Relaxed crystal structures

SrZnAl (P63/mmc), relaxed in r2SCAN:
{"group": "P6_3/mmc", "cell": {"a": 4.593, "c": 8.51}, "sites": [["Sr", "2a", 0, 0, 0], ["Zn", "2c", "1/3", "2/3", 0.25], ["Al", "2d", "1/3", "2/3", 0.75]]}

BaZnGa (P63/mmc), no spin, relaxed in r2SCAN:
{"group": "P6_3/mmc", "cell": {"a": 4.394, "c": 10.298}, "sites": [["Ba", "2a", 0, 0, 0], ["Zn", "2c", "1/3", "2/3", 0.25], ["Ga", "2d", "1/3", "2/3", 0.75]]}

NaZnGe (P63/mmc), relaxed in PBE:
{"group": "P6_3/mmc", "cell": {"a": 4.451, "c": 7.046}, "sites": [["Na", "2a", 0, 0, 0], ["Zn", "2c", "1/3", "2/3", 0.25], ["Ge", "2d", "1/3", "2/3", 0.75]]}

LaCuZn (P63/mmc), no spin, relaxed in r2SCAN:
{"group": "P6_3/mmc", "cell": {"a": 4.478, "c": 7.433}, "sites": [["La", "2a", 0, 0, 0], ["Zn", "2c", "1/3", "2/3", 0.25], ["Cu", "2d", "1/3", "2/3", 0.75]]}

BaHgZn (P63/mmc), no spin, relaxed in r2SCAN:
{"group": "P6_3/mmc", "cell": {"a": 4.848, "c": 8.911}, "sites": [["Ba", "2a", 0, 0, 0], ["Zn", "2c", "1/3", "2/3", 0.25], ["Hg", "2d", "1/3", "2/3", 0.75]]}

CaZnAl (P63/mmc), relaxed in r2SCAN:
{"group": "P6_3/mmc", "cell": {"a": 4.547, "c": 7.318}, "sites": [["Ca", "2a", 0, 0, 0], ["Zn", "2c", "1/3", "2/3", 0.25], ["Al", "2d", "1/3", "2/3", 0.75]]}

YZnGe (P63/mmc), relaxed in r2SCAN:
{"group": "P6_3/mmc", "cell": {"a": 4.136, "c": 8.181}, "sites": [["Y", "2a", 0, 0, 0], ["Zn", "2c", "1/3", "2/3", 0.25], ["Ge", "2d", "1/3", "2/3", 0.75]]}

BaZnIn (P63/mmc), relaxed in r2SCAN:
{"group": "P6_3/mmc", "cell": {"a": 4.805, "c": 9.669}, "sites": [["Ba", "2a", 0, 0, 0], ["Zn", "2c", "1/3", "2/3", 0.25], ["In", "2d", "1/3", "2/3", 0.75]]}

SrZnTl (P63/mmc), relaxed in r2SCAN:
{"group": "P6_3/mmc", "cell": {"a": 4.86, "c": 8.086}, "sites": [["Sr", "2a", 0, 0, 0], ["Zn", "2c", "1/3", "2/3", 0.25], ["Tl", "2d", "1/3", "2/3", 0.75]]}

SrCaZn2Ga2 (P-3m1), no spin, relaxed in r2SCAN:
{"group": "P-3m1", "cell": {"a": 4.532, "c": 7.627}, "sites": [["Ca", "1a", 0, 0, 0], ["Sr", "1b", 0, 0, 0.5], ["Zn", "2d", "1/3", "2/3", 0.2055], ["Ga", "2d", "1/3", "2/3", 0.7902]]}
